Relaxed structures from a DFT study of interstitial H next to interstitial H in AlN (P63mc)

They can include metastable forms and reference structures, such as a clean host or a free molecule. Learned potentials proposed many of the starting structures, and made any amorphous part.

A periodic cell (Al80H2N80, charge +2), relaxed in HSE06:
162
Lattice="-12.419 0 0 6.2095 -5.3776 9.9362 -1.5524 13.4439 0" pbc="T T T"
Al -10.87 4.481 0
Al -4.656 4.48 0.001
Al -6.21 7.176 0.02
Al -7.761 9.861 0.009
Al -4.66 9.863 0.011
Al -12.491 1.825 0.068
Al -9.246 1.823 0.064
H -12.427 12.412 1.089
N -7.777 -0.895 1.881
N -4.657 -0.888 1.884
N -1.538 -0.895 1.882
N -9.312 1.791 1.925
N -6.214 1.784 1.891
N -3.099 1.785 1.89
N -0.006 1.795 1.929
N -10.871 4.476 1.893
N -7.767 4.476 1.899
N -4.654 4.473 1.9
N -1.546 4.48 1.888
N -9.321 7.167 1.894
N -3.099 7.168 1.895
N 0.001 7.184 1.883
N -10.873 9.885 1.87
N -7.754 9.857 1.934
N -4.665 9.858 1.935
N -1.546 9.884 1.872
N -6.21 7.176 1.951
N -10.868 -0.894 2.089
Al -9.337 8.959 2.448
Al -3.083 8.959 2.449
Al -10.87 0.945 2.541
Al -7.757 0.894 2.5
Al -4.655 0.902 2.479
Al -1.559 0.893 2.503
Al -9.322 3.592 2.492
Al -6.21 3.576 2.47
Al -3.094 3.577 2.472
Al -0.004 3.597 2.501
Al -10.879 6.271 2.47
Al -7.78 6.263 2.47
Al -4.639 6.26 2.469
Al -1.541 6.271 2.468
Al -6.21 8.963 2.507
Al 0 8.973 2.468
Al -10.824 11.633 2.54
Al -1.597 11.632 2.543
Al -7.762 11.675 2.458
Al -4.658 11.675 2.459
N -9.352 8.959 4.342
N -3.068 8.958 4.342
N -9.309 -1.794 4.414
N -6.218 -1.759 4.351
N -3.096 -1.759 4.353
N -0.009 -1.796 4.416
N -7.768 0.899 4.389
N -4.654 0.9 4.377
N -1.547 0.896 4.392
N 1.548 0.896 4.413
N -9.332 3.573 4.38
N -6.211 3.574 4.366
N -3.088 3.57 4.368
N 0 3.582 4.391
N -7.784 6.251 4.389
N -4.636 6.251 4.388
N -1.541 6.263 4.364
N 1.54 6.263 4.365
N 0 8.962 4.369
N -6.21 8.946 4.566
Al -7.775 4.435 4.94
Al -4.642 4.433 4.933
Al -6.209 7.053 4.89
Al -9.35 7.171 4.93
Al -3.07 7.17 4.929
Al -7.873 9.921 4.882
Al -4.545 9.921 4.883
Al -7.767 -0.878 4.986
Al -4.657 -0.885 4.958
Al -1.548 -0.877 4.991
Al 1.55 -0.895 4.998
Al -9.319 1.79 4.987
Al -6.208 1.784 4.966
Al -3.1 1.787 4.972
Al -0.004 1.797 4.991
Al -1.549 4.476 4.968
Al 1.545 4.478 4.973
Al -0.001 7.166 4.956
Al -1.533 9.855 4.979
Al 1.532 9.856 4.978
Al -6.209 8.987 6.64
N -6.244 -3.567 6.793
N -3.069 -3.567 6.794
N -7.773 4.438 6.831
N -4.645 4.437 6.827
N -9.349 7.182 6.822
N -3.07 7.182 6.821
N 0.002 -3.587 6.869
N 3.103 -3.586 6.867
N -7.762 -0.897 6.873
N -4.657 -0.909 6.857
N -1.552 -0.895 6.881
N 1.55 -0.897 6.885
N -6.208 1.781 6.861
N -3.1 1.779 6.871
N -0.002 1.794 6.885
N 3.099 1.783 6.881
N -1.553 4.48 6.869
N 1.551 4.481 6.873
N 0 7.172 6.858
N -6.209 7.141 6.953
Al -7.885 6.198 7.346
Al -4.535 6.197 7.344
Al -6.215 -1.784 7.446
Al -3.1 -1.783 7.449
Al -4.656 0.889 7.448
Al -6.208 3.566 7.434
Al -1.534 6.27 7.449
Al -3.096 8.964 7.442
Al 3.096 8.965 7.442
Al 0.001 -1.794 7.462
Al 3.103 -1.792 7.458
Al -7.762 0.896 7.456
Al -1.548 0.897 7.469
Al 1.546 0.894 7.47
Al -3.089 3.562 7.454
Al -0.001 3.584 7.465
Al 3.088 3.565 7.459
Al 1.532 6.271 7.45
Al 0 8.961 7.452
H -4.668 -3.794 8.57
Al -6.209 7.243 8.993
N -7.768 6.296 9.25
N -4.651 6.295 9.248
N -1.558 -4.478 9.337
N 1.552 -4.482 9.344
N 4.662 -4.478 9.337
N -6.21 -1.804 9.342
N -3.106 -1.802 9.347
N -4.659 0.893 9.345
N 4.66 0.902 9.349
N -6.209 3.6 9.327
N -4.659 -4.383 9.402
N -0.002 -1.794 9.358
N 3.106 -1.793 9.353
N -1.551 0.904 9.37
N 1.548 0.903 9.372
N -3.11 3.598 9.357
N -0.001 3.589 9.371
N 3.109 3.601 9.36
N -1.56 6.276 9.352
N 1.559 6.277 9.353
Al 0.008 -3.586 9.932
Al 3.097 -3.585 9.931
Al -1.551 -0.892 9.935
Al 4.655 -0.889 9.93
Al -6.208 1.802 9.924
Al -3.113 1.795 9.932
Al 3.11 1.796 9.933
Al -4.671 4.506 9.91
Al 4.671 4.506 9.912
Al -3.114 7.178 9.922
Al 0 7.175 9.928
Al 3.113 7.179 9.923

A periodic cell (Al80H2N80), relaxed in HSE06:
162
Lattice="-12.419 0 0 6.2095 -5.3776 9.9362 -1.5524 13.4439 0" pbc="T T T"
Al -12.418 1.79 0.001
Al -9.313 1.793 0
Al -6.211 1.793 0
Al -3.108 1.791 0
Al -10.865 4.476 0.001
Al -7.763 4.481 0
Al -4.661 4.477 0.001
Al -9.311 7.17 0.001
Al -6.215 7.171 0.001
Al -7.763 9.86 0
Al -12.416 12.552 0.001
Al -9.313 12.55 0
Al -6.212 12.55 0
Al -3.109 12.552 0.001
H -1.554 8.068 0.321
H -1.551 8.065 1.058
N -10.866 -0.893 1.899
N -7.761 -0.896 1.898
N -4.659 -0.895 1.898
N -1.555 -0.893 1.9
N -9.313 1.792 1.898
N -6.21 1.792 1.898
N -3.107 1.791 1.898
N 0 1.79 1.899
N -10.865 4.478 1.899
N -7.762 4.481 1.899
N -4.66 4.478 1.899
N -1.553 4.473 1.896
N -9.312 7.17 1.899
N -6.213 7.17 1.899
N -3.124 7.159 1.92
N 0.018 7.159 1.92
N -10.861 9.862 1.897
N -7.762 9.859 1.898
N -4.664 9.863 1.898
N -1.553 9.882 1.921
Al -10.866 0.898 2.485
Al -7.762 0.896 2.484
Al -4.659 0.896 2.484
Al -1.554 0.899 2.485
Al -9.313 3.583 2.484
Al -6.212 3.583 2.484
Al -3.107 3.582 2.483
Al 0.001 3.582 2.484
Al -10.855 6.267 2.495
Al -7.762 6.274 2.485
Al -4.67 6.267 2.495
Al -1.553 6.252 2.504
Al -9.312 8.963 2.485
Al -6.213 8.963 2.485
Al -3.123 8.974 2.504
Al 0.017 8.974 2.504
Al -10.866 11.654 2.484
Al -7.762 11.651 2.483
Al -4.66 11.655 2.485
Al -1.553 11.667 2.497
N -9.316 -1.793 4.381
N -6.209 -1.794 4.38
N -3.105 -1.792 4.383
N -0.001 -1.786 4.392
N -7.762 0.895 4.381
N -4.657 0.896 4.381
N -1.554 0.898 4.383
N 1.552 0.897 4.382
N -9.315 3.585 4.382
N -6.21 3.585 4.381
N -3.105 3.585 4.38
N -0.002 3.585 4.38
N -7.763 6.275 4.383
N -4.663 6.273 4.389
N -1.554 6.271 4.392
N 1.555 6.273 4.389
N -9.315 8.963 4.383
N -6.21 8.963 4.383
N -3.108 8.965 4.393
N 0.001 8.965 4.393
Al -7.762 -0.899 4.963
Al -4.658 -0.896 4.968
Al -1.555 -0.893 4.973
Al 1.553 -0.894 4.971
Al -9.315 1.792 4.967
Al -6.21 1.792 4.966
Al -3.106 1.793 4.968
Al -0.001 1.793 4.968
Al -7.762 4.482 4.967
Al -4.657 4.48 4.967
Al -1.553 4.477 4.973
Al 1.55 4.48 4.967
Al -9.314 7.171 4.972
Al -6.212 7.171 4.972
Al -3.109 7.169 4.972
Al 0.001 7.169 4.972
Al -7.762 9.859 4.969
Al -4.662 9.862 4.975
Al -1.553 9.863 4.972
Al 1.555 9.861 4.974
N -6.209 -3.587 6.866
N -3.106 -3.584 6.87
N -0.001 -3.584 6.869
N 3.104 -3.586 6.869
N -7.762 -0.906 6.856
N -4.658 -0.898 6.865
N -1.554 -0.895 6.869
N 1.553 -0.897 6.868
N -6.208 1.791 6.862
N -3.104 1.793 6.865
N -0.001 1.793 6.865
N 3.103 1.791 6.862
N -7.762 4.483 6.863
N -4.65 4.484 6.858
N -1.553 4.48 6.868
N 1.545 4.485 6.858
N -9.315 7.171 6.868
N -6.209 7.171 6.868
N -3.105 7.171 6.868
N -0.002 7.171 6.868
Al -7.762 0.887 7.44
Al -4.656 0.895 7.448
Al 1.55 0.896 7.449
Al -6.203 3.589 7.441
Al 3.097 3.589 7.441
Al -7.762 6.276 7.45
Al -6.21 -1.794 7.451
Al -3.106 -1.792 7.455
Al -0.001 -1.792 7.453
Al 3.105 -1.793 7.452
Al -1.553 0.897 7.453
Al -3.105 3.585 7.452
Al -0.001 3.585 7.452
Al -4.657 6.274 7.452
Al -1.553 6.274 7.453
Al 1.551 6.274 7.451
Al -6.21 8.963 7.455
Al -3.105 8.963 7.454
Al -0.001 8.963 7.453
Al 3.105 8.963 7.454
N -6.206 -1.798 9.349
N -4.646 0.889 9.346
N 1.54 0.89 9.347
N 4.656 0.861 9.322
N -6.18 3.604 9.322
N 3.074 3.603 9.323
N -7.763 6.289 9.348
N -4.656 -4.48 9.352
N -1.552 -4.48 9.351
N 1.549 -4.481 9.351
N 4.656 -4.479 9.351
N -3.104 -1.794 9.352
N -0.003 -1.793 9.351
N 3.1 -1.797 9.35
N -1.553 0.896 9.35
N -3.101 3.585 9.35
N -0.006 3.585 9.35
N -4.655 6.28 9.35
N -1.553 6.275 9.351
N 1.548 6.281 9.35
Al 4.657 -0.907 9.93
Al -6.188 1.78 9.927
Al 3.082 1.779 9.927
Al -4.649 4.487 9.931
Al 1.543 4.487 9.931
Al 4.657 4.508 9.928

A periodic cell (Al80H2N80, charge -2), relaxed in HSE06:
162
Lattice="-12.419 0 0 6.2095 -5.3776 9.9362 -1.5524 13.4439 0" pbc="T T T"
Al -12.418 7.11 0.009
Al -10.998 9.933 0.032
Al -1.421 9.932 0.033
Al -12.419 12.392 0.034
Al -6.211 12.549 -0.001
Al -9.269 12.576 0.007
Al -3.15 12.574 0.008
H -12.419 10.752 0.598
N -7.747 -0.886 1.917
N -4.658 -0.893 1.903
N -1.567 -0.887 1.918
N -9.31 1.791 1.893
N -6.206 1.795 1.887
N -3.109 1.791 1.89
N -0.004 1.796 1.903
N -10.869 4.475 1.892
N -7.762 4.478 1.879
N -4.655 4.48 1.878
N -1.552 4.477 1.889
N 0 7.147 1.916
N -9.315 7.163 1.892
N -6.21 7.173 1.882
N -3.105 7.164 1.89
N -7.761 9.863 1.894
N -4.658 9.863 1.894
N -10.867 -0.864 1.965
N -10.837 9.84 1.962
N -1.582 9.838 1.962
Al -10.866 0.908 2.494
Al -7.759 0.901 2.488
Al -4.659 0.899 2.484
Al -1.555 0.9 2.489
Al -9.316 3.58 2.466
Al -6.208 3.586 2.465
Al -3.103 3.582 2.468
Al -0.002 3.585 2.483
Al -10.862 6.268 2.489
Al -7.763 6.273 2.464
Al -4.657 6.274 2.464
Al -1.557 6.269 2.488
Al -9.302 8.953 2.493
Al -6.21 8.971 2.463
Al -3.118 8.953 2.492
Al 0 8.96 2.488
Al -10.866 11.649 2.488
Al -1.552 11.648 2.488
Al -7.761 11.65 2.49
Al -4.66 11.65 2.49
N -9.328 3.578 4.35
N -6.209 3.586 4.346
N -3.092 3.576 4.35
N -7.759 6.271 4.346
N -4.66 6.271 4.346
N -6.211 8.979 4.349
N -9.307 -1.791 4.397
N -6.207 -1.791 4.388
N -3.109 -1.791 4.39
N -0.007 -1.793 4.397
N -7.76 0.905 4.384
N -4.658 0.901 4.38
N -1.554 0.9 4.389
N 1.551 0.909 4.398
N -0.002 3.588 4.382
N -1.559 6.268 4.384
N 1.558 6.268 4.385
N -9.299 8.952 4.394
N -3.122 8.952 4.394
N 0 8.953 4.395
Al -7.772 4.475 4.935
Al -4.648 4.476 4.936
Al -6.21 7.182 4.934
Al -7.759 -0.89 4.971
Al -4.66 -0.89 4.974
Al -1.556 -0.896 4.971
Al 1.553 -0.894 4.959
Al -9.312 1.802 4.975
Al -6.209 1.812 4.981
Al -3.107 1.799 4.973
Al -0.001 1.798 4.975
Al -1.558 4.478 4.974
Al 1.557 4.477 4.973
Al -9.297 7.157 4.984
Al -3.123 7.157 4.984
Al 0 7.161 4.972
Al -1.56 9.848 4.96
Al 1.56 9.85 4.961
Al -7.755 9.855 4.975
Al -4.666 9.854 4.975
N -7.825 4.443 6.781
N -4.593 4.443 6.781
N -6.209 7.244 6.781
N -6.209 -3.575 6.871
N -3.107 -3.576 6.871
N -0.004 -3.593 6.863
N 3.11 -3.592 6.863
N -7.758 -0.888 6.868
N -4.659 -0.888 6.869
N -1.554 -0.895 6.87
N 1.552 -0.898 6.863
N -6.208 1.819 6.859
N -3.1 1.788 6.868
N -0.002 1.793 6.872
N 3.101 1.788 6.87
N -1.547 4.475 6.869
N 1.546 4.475 6.869
N -9.291 7.153 6.863
N -3.127 7.152 6.861
N 0 7.161 6.866
Al -0.001 -1.799 7.441
Al 3.109 -1.795 7.44
Al 1.555 0.897 7.449
Al -3.117 8.938 7.447
Al 3.116 8.939 7.449
Al 0 8.955 7.442
Al -6.21 -1.791 7.455
Al -3.109 -1.793 7.454
Al -7.747 0.918 7.452
Al -4.672 0.918 7.453
Al -1.557 0.898 7.455
Al -3.111 3.589 7.465
Al 0 3.591 7.461
Al 3.111 3.589 7.465
Al -6.209 3.703 7.483
Al -7.66 6.214 7.483
Al -4.759 6.214 7.483
Al -1.573 6.274 7.452
Al 1.574 6.274 7.452
Al -6.211 8.955 7.466
H -6.209 5.375 8.132
N -1.531 -4.458 9.347
N 1.55 -4.477 9.345
N -3.104 -1.811 9.35
N 0.003 -1.779 9.339
N 3.096 -1.792 9.34
N -1.559 0.903 9.35
N 1.557 0.91 9.346
N 4.647 0.863 9.349
N -6.209 3.432 9.343
N -7.888 6.346 9.344
N -4.531 6.347 9.343
N -4.658 -4.529 9.365
N 4.637 -4.458 9.35
N -6.207 -1.811 9.352
N -4.646 0.86 9.35
N -3.141 3.606 9.361
N -0.001 3.594 9.356
N 3.141 3.608 9.362
N -1.53 6.28 9.351
N 1.529 6.281 9.352
Al -6.199 -3.618 9.934
Al -3.114 -3.62 9.928
Al 0.005 -3.571 9.926
Al 3.097 -3.578 9.927
Al -4.653 -0.917 9.932
Al -1.559 -0.895 9.922
Al 1.555 -0.882 9.92
Al 4.655 -0.914 9.928
Al -3.126 1.815 9.929
Al -0.002 1.802 9.925
Al 3.125 1.817 9.927
Al -1.579 4.488 9.929
Al 1.578 4.488 9.93

A periodic cell (Al80H2N80, charge +2), relaxed in DD-r2SCAN (23.6% exact exchange):
162
Lattice="-12.3744 0 0 6.1872 -5.3583 9.9012 -1.5468 13.3956 0" pbc="T T T"
Al -10.832 4.468 0
Al -7.733 4.473 -0.001
Al -4.64 4.467 0.001
Al -6.188 7.153 0.02
Al -7.734 9.829 0.01
Al -4.643 9.83 0.011
Al -12.446 1.821 0.067
Al -9.214 1.819 0.064
H -12.385 12.37 1.088
N -7.749 -0.888 1.875
N -4.641 -0.882 1.878
N -1.534 -0.888 1.876
N -9.279 1.789 1.919
N -6.193 1.781 1.885
N -3.088 1.782 1.884
N -0.007 1.792 1.922
N -10.833 4.464 1.887
N -7.74 4.463 1.893
N -4.638 4.461 1.894
N -1.542 4.467 1.882
N -9.288 7.145 1.888
N -3.089 7.145 1.889
N -6.188 7.153 1.944
N 0 7.161 1.877
N -7.727 9.825 1.928
N -4.649 9.826 1.929
N -10.835 9.852 1.865
N -1.541 9.852 1.866
N -10.83 -0.887 2.082
Al -9.304 8.93 2.441
Al -3.073 8.93 2.441
Al -10.831 0.946 2.531
Al -7.73 0.894 2.492
Al -4.639 0.903 2.471
Al -1.554 0.893 2.495
Al -9.289 3.583 2.484
Al -6.188 3.566 2.462
Al -3.083 3.568 2.464
Al -0.005 3.587 2.493
Al -7.752 6.244 2.462
Al -4.624 6.24 2.462
Al -10.841 6.251 2.462
Al -1.536 6.251 2.46
Al -6.188 8.934 2.498
Al -0.001 8.943 2.461
Al -10.786 11.595 2.53
Al -7.734 11.636 2.45
Al -4.642 11.637 2.452
Al -1.592 11.594 2.533
N -3.086 -1.75 4.339
N -6.196 -1.75 4.337
N -1.536 6.244 4.349
N -9.318 8.93 4.328
N -3.058 8.929 4.328
N -9.276 -1.784 4.397
N -0.009 -1.786 4.4
N -7.74 0.899 4.374
N -4.638 0.9 4.362
N -1.543 0.896 4.377
N 1.542 0.896 4.397
N -9.298 3.564 4.365
N -6.189 3.565 4.352
N -3.078 3.561 4.353
N 0 3.572 4.376
N -7.755 6.232 4.374
N -4.621 6.232 4.374
N 1.534 6.244 4.35
N -0.001 8.933 4.354
N -6.188 8.917 4.552
Al -4.64 -0.878 4.941
Al -6.186 1.781 4.949
Al -7.748 4.423 4.924
Al -4.626 4.421 4.917
Al -6.188 7.032 4.876
Al -9.317 7.149 4.914
Al -3.06 7.148 4.912
Al -0.001 7.144 4.939
Al -7.846 9.888 4.867
Al -4.53 9.888 4.868
Al -7.74 -0.871 4.968
Al -1.543 -0.871 4.973
Al 1.544 -0.889 4.98
Al -9.286 1.787 4.97
Al -3.089 1.783 4.955
Al -0.005 1.794 4.974
Al -1.544 4.463 4.951
Al 1.539 4.466 4.956
Al -1.528 9.823 4.961
Al 1.526 9.824 4.96
Al -6.188 8.959 6.617
N -6.223 -3.551 6.769
N -3.059 -3.551 6.771
N 0.001 -3.571 6.845
N 3.091 -3.57 6.843
N -7.735 -0.89 6.849
N -4.641 -0.903 6.833
N -6.186 1.778 6.837
N -3.09 1.776 6.847
N -7.746 4.426 6.808
N -4.629 4.425 6.804
N -1.548 4.467 6.846
N 1.545 4.469 6.849
N -0.001 7.15 6.834
N -9.315 7.159 6.799
N -3.061 7.159 6.798
N -1.547 -0.888 6.856
N 1.544 -0.891 6.861
N -0.002 1.791 6.861
N 3.088 1.78 6.857
N -6.188 7.12 6.931
Al -7.856 6.18 7.322
Al -4.519 6.179 7.32
Al -6.193 -1.774 7.42
Al -3.09 -1.774 7.423
Al 0.001 -1.784 7.436
Al 3.091 -1.782 7.432
Al -7.735 0.896 7.431
Al -4.64 0.889 7.423
Al -1.543 0.897 7.443
Al 1.54 0.894 7.444
Al -6.187 3.557 7.408
Al -3.079 3.552 7.428
Al -0.002 3.574 7.439
Al 3.076 3.555 7.433
Al -1.529 6.251 7.423
Al 1.526 6.252 7.425
Al -3.085 8.935 7.416
Al -0.001 8.932 7.427
Al 3.084 8.936 7.416
H -4.648 -3.782 8.545
Al -6.187 7.217 8.964
N -7.741 6.276 9.218
N -4.634 6.275 9.216
N -1.553 -4.459 9.305
N 1.546 -4.463 9.311
N 4.645 -4.458 9.305
N -6.188 -1.795 9.31
N -3.095 -1.793 9.315
N -0.003 -1.784 9.325
N 3.095 -1.783 9.32
N -4.643 0.893 9.312
N -1.546 0.903 9.337
N 1.542 0.902 9.339
N 4.642 0.902 9.317
N -6.187 3.59 9.295
N -3.1 3.588 9.324
N -0.001 3.58 9.338
N 3.097 3.591 9.328
N -1.555 6.257 9.319
N 1.553 6.258 9.32
N -4.643 -4.367 9.372
Al 0.007 -3.57 9.897
Al 3.085 -3.568 9.897
Al 4.638 -0.883 9.895
Al -6.187 1.798 9.889
Al -3.102 1.791 9.897
Al 3.098 1.793 9.898
Al -4.655 4.492 9.877
Al 4.654 4.492 9.878
Al -3.103 7.155 9.888
Al -0.001 7.153 9.894
Al 3.102 7.156 9.89

A periodic cell (Al80H2N80), relaxed in DD-r2SCAN (23.6% exact exchange):
162
Lattice="-12.3744 0 0 6.1872 -5.3583 9.9012 -1.5468 13.3956 0" pbc="T T T"
Al -12.374 1.784 0.001
Al -9.28 1.786 0
Al -6.189 1.787 0
Al -3.096 1.784 0
Al -10.826 4.46 0.001
Al -7.735 4.465 0.001
Al -4.644 4.461 0.001
Al -9.278 7.145 0.001
Al -6.192 7.145 0.001
Al -7.735 9.824 0
Al -12.372 12.506 0.001
Al -9.28 12.505 0
Al -6.19 12.505 0
Al -3.097 12.507 0.002
H -1.549 8.038 0.318
H -1.545 8.036 1.045
N -10.826 -0.89 1.893
N -7.733 -0.892 1.891
N -4.642 -0.892 1.891
N -1.549 -0.89 1.893
N -9.28 1.785 1.891
N -6.188 1.785 1.891
N -3.096 1.784 1.891
N 0 1.784 1.892
N -10.826 4.462 1.892
N -7.734 4.465 1.892
N -4.643 4.462 1.892
N -1.547 4.458 1.89
N -9.279 7.144 1.892
N -6.19 7.144 1.892
N -3.113 7.133 1.913
N 0.017 7.134 1.913
N -10.822 9.827 1.891
N -7.734 9.824 1.892
N -4.647 9.827 1.891
N -1.547 9.846 1.914
Al -10.827 0.895 2.476
Al -7.734 0.893 2.475
Al -4.642 0.893 2.475
Al -1.549 0.895 2.476
Al -9.28 3.57 2.475
Al -6.189 3.57 2.476
Al -3.096 3.569 2.474
Al 0.001 3.569 2.475
Al -10.817 6.245 2.486
Al -4.653 6.245 2.486
Al -1.548 6.23 2.496
Al -7.735 6.251 2.477
Al -9.279 8.93 2.476
Al -6.19 8.931 2.477
Al -3.112 8.941 2.496
Al 0.018 8.941 2.497
Al -10.827 11.612 2.475
Al -7.734 11.609 2.474
Al -4.643 11.613 2.477
Al -1.548 11.624 2.488
N -9.283 -1.787 4.365
N -6.186 -1.788 4.364
N -3.094 -1.785 4.368
N -0.001 -1.78 4.376
N -7.735 0.892 4.365
N -4.641 0.893 4.366
N -1.548 0.894 4.367
N 1.546 0.894 4.366
N -9.281 3.572 4.366
N -6.188 3.572 4.366
N -3.093 3.572 4.364
N -0.002 3.572 4.365
N -1.548 6.248 4.377
N -7.735 6.253 4.367
N -4.646 6.251 4.373
N 1.55 6.251 4.373
N -9.281 8.931 4.368
N -6.188 8.931 4.368
N -3.097 8.933 4.378
N 0.001 8.933 4.378
Al -7.734 -0.896 4.946
Al -9.281 1.786 4.949
Al -6.188 1.785 4.948
Al -7.735 4.466 4.949
Al -4.64 4.464 4.949
Al 1.545 4.464 4.949
Al -4.642 -0.893 4.95
Al -1.549 -0.89 4.955
Al 1.548 -0.891 4.954
Al -3.095 1.786 4.95
Al -0.001 1.786 4.95
Al -1.548 4.461 4.956
Al -9.28 7.145 4.954
Al -6.19 7.145 4.954
Al -3.097 7.143 4.955
Al 0.002 7.143 4.955
Al -7.734 9.823 4.951
Al -4.645 9.826 4.957
Al -1.548 9.828 4.955
Al 1.55 9.826 4.957
N -6.187 -3.574 6.842
N -3.095 -3.571 6.846
N -0.001 -3.571 6.845
N 3.093 -3.573 6.845
N -7.734 -0.903 6.831
N -4.641 -0.895 6.841
N -1.548 -0.892 6.845
N 1.547 -0.894 6.843
N -6.186 1.785 6.837
N -3.093 1.786 6.841
N -0.001 1.786 6.841
N 3.092 1.785 6.837
N -7.734 4.467 6.838
N -4.633 4.468 6.833
N -1.547 4.464 6.844
N 1.54 4.469 6.834
N -9.281 7.145 6.844
N -6.187 7.145 6.844
N -3.093 7.146 6.844
N -0.001 7.145 6.844
Al -6.188 -1.788 7.424
Al -3.095 -1.785 7.428
Al -0.001 -1.785 7.427
Al 3.094 -1.787 7.426
Al -7.734 0.884 7.413
Al -4.64 0.892 7.422
Al -1.548 0.894 7.427
Al 1.545 0.893 7.423
Al -6.18 3.576 7.414
Al -3.094 3.572 7.426
Al -0.001 3.572 7.426
Al 3.086 3.576 7.414
Al -7.734 6.253 7.424
Al -4.64 6.251 7.425
Al -1.548 6.251 7.427
Al 1.545 6.252 7.425
Al -6.188 8.93 7.429
Al -3.094 8.931 7.428
Al -0.001 8.931 7.427
Al 3.094 8.931 7.428
N -4.639 -4.464 9.319
N -1.547 -4.464 9.318
N 1.544 -4.464 9.318
N 4.639 -4.463 9.318
N -6.184 -1.792 9.316
N -3.093 -1.787 9.319
N -0.003 -1.787 9.318
N 3.089 -1.791 9.317
N -4.63 0.886 9.314
N -1.548 0.892 9.317
N 1.535 0.887 9.314
N 4.64 0.857 9.288
N -6.157 3.591 9.288
N -3.089 3.572 9.317
N -0.006 3.572 9.318
N 3.062 3.59 9.289
N -7.735 6.265 9.315
N -4.638 6.257 9.317
N -1.548 6.252 9.318
N 1.543 6.258 9.317
Al 4.64 -0.904 9.895
Al -6.167 1.774 9.892
Al 3.072 1.774 9.892
Al -4.632 4.471 9.896
Al 1.537 4.471 9.897
Al 4.64 4.49 9.893

A periodic cell (Al80H2N80, charge -2), relaxed in DD-r2SCAN (23.6% exact exchange):
162
Lattice="-12.3744 0 0 6.1872 -5.3583 9.9012 -1.5468 13.3956 0" pbc="T T T"
Al -12.364 1.753 0.001
Al -10.823 4.445 -0.001
Al -12.373 7.086 0.012
Al -10.959 9.897 0.038
Al -1.415 9.897 0.038
Al -12.374 12.346 0.039
Al -9.237 12.529 0.01
Al -6.188 12.503 0.003
Al -3.137 12.528 0.011
H -12.374 10.713 0.588
N -7.719 -0.883 1.913
N -4.641 -0.89 1.9
N -1.561 -0.885 1.915
N -9.277 1.784 1.89
N -6.184 1.788 1.884
N -3.097 1.784 1.887
N -0.004 1.789 1.9
N -10.83 4.459 1.889
N -7.735 4.462 1.876
N -4.638 4.464 1.875
N -1.546 4.46 1.886
N -9.281 7.137 1.889
N -6.187 7.147 1.879
N -3.093 7.138 1.888
N 0.001 7.122 1.913
N -7.734 9.827 1.891
N -4.641 9.827 1.892
N -10.828 -0.863 1.963
N -10.799 9.805 1.96
N -1.575 9.803 1.961
Al -10.827 0.903 2.488
Al -7.731 0.898 2.482
Al -4.642 0.895 2.479
Al -1.549 0.896 2.484
Al -9.283 3.566 2.461
Al -6.186 3.573 2.46
Al -3.091 3.569 2.463
Al -0.002 3.572 2.478
Al -10.823 6.246 2.484
Al -1.551 6.247 2.482
Al -7.735 6.25 2.459
Al -4.639 6.252 2.459
Al -9.269 8.921 2.487
Al -6.188 8.939 2.458
Al -3.106 8.921 2.487
Al 0 8.926 2.485
Al -10.826 11.607 2.486
Al -7.733 11.608 2.485
Al -4.643 11.608 2.485
Al -1.547 11.606 2.486
N -9.294 3.564 4.338
N -6.186 3.573 4.333
N -3.08 3.563 4.338
N -7.731 6.248 4.334
N -4.643 6.248 4.334
N -6.188 8.947 4.337
N -9.274 -1.785 4.387
N -6.185 -1.785 4.376
N -3.098 -1.785 4.378
N -0.007 -1.787 4.387
N -7.732 0.901 4.372
N -4.641 0.898 4.368
N -1.548 0.896 4.377
N 1.546 0.905 4.386
N -0.002 3.574 4.37
N -1.553 6.245 4.372
N 1.553 6.245 4.373
N -9.266 8.92 4.382
N -3.11 8.92 4.382
N 0 8.92 4.385
Al 1.547 -0.891 4.947
Al -7.744 4.459 4.921
Al -4.631 4.459 4.921
Al -6.188 7.156 4.92
Al -1.555 9.812 4.948
Al 1.555 9.814 4.948
Al -7.73 -0.887 4.958
Al -4.643 -0.887 4.96
Al -1.55 -0.893 4.958
Al -9.279 1.795 4.961
Al -6.187 1.805 4.967
Al -3.096 1.793 4.959
Al -0.001 1.791 4.961
Al -1.552 4.462 4.96
Al 1.552 4.461 4.959
Al -9.263 7.131 4.97
Al -3.111 7.131 4.97
Al 0 7.134 4.959
Al -7.727 9.819 4.961
Al -4.649 9.818 4.961
N -0.004 -3.581 6.843
N 3.099 -3.579 6.843
N -7.73 -0.885 6.848
N -4.642 -0.885 6.848
N -1.549 -0.892 6.85
N 1.546 -0.895 6.844
N -6.186 1.812 6.838
N -3.089 1.781 6.847
N 3.089 1.782 6.849
N -7.798 4.426 6.759
N -4.575 4.426 6.759
N -1.541 4.459 6.848
N 1.541 4.458 6.849
N -9.258 7.127 6.842
N -3.115 7.126 6.84
N 0.001 7.135 6.846
N -6.187 7.219 6.759
N -6.186 -3.563 6.85
N -3.096 -3.564 6.85
N -0.002 1.786 6.851
Al -6.187 -1.786 7.432
Al -3.098 -1.787 7.431
Al -0.001 -1.793 7.419
Al 3.099 -1.789 7.418
Al -7.719 0.915 7.429
Al -4.655 0.914 7.43
Al -1.551 0.895 7.432
Al 1.55 0.894 7.427
Al -3.1 3.576 7.442
Al 0 3.578 7.438
Al 3.1 3.576 7.442
Al -1.568 6.251 7.43
Al 1.568 6.251 7.43
Al -6.188 8.922 7.443
Al -3.106 8.905 7.425
Al 0.001 8.922 7.42
Al 3.106 8.906 7.427
Al -6.187 3.692 7.459
Al -7.63 6.19 7.459
Al -4.744 6.19 7.459
H -6.187 5.356 8.09
N -4.641 -4.513 9.335
N 1.545 -4.461 9.316
N -1.526 -4.443 9.318
N 4.621 -4.443 9.321
N -6.185 -1.805 9.323
N -3.093 -1.805 9.321
N 0.003 -1.773 9.311
N 3.086 -1.786 9.311
N -4.63 0.857 9.321
N -1.554 0.9 9.32
N 1.551 0.906 9.317
N 4.632 0.86 9.32
N -6.187 3.422 9.312
N -3.13 3.592 9.332
N -0.001 3.581 9.326
N 3.13 3.594 9.332
N -7.858 6.322 9.313
N -4.516 6.323 9.312
N -1.525 6.257 9.322
N 1.524 6.258 9.322
Al -3.102 -3.608 9.897
Al 0.005 -3.559 9.894
Al 3.087 -3.566 9.896
Al -1.553 -0.893 9.891
Al 1.55 -0.88 9.889
Al 4.639 -0.91 9.897
Al -3.115 1.808 9.898
Al -0.001 1.795 9.894
Al 3.115 1.81 9.896
Al -1.574 4.471 9.898
Al 1.572 4.472 9.899
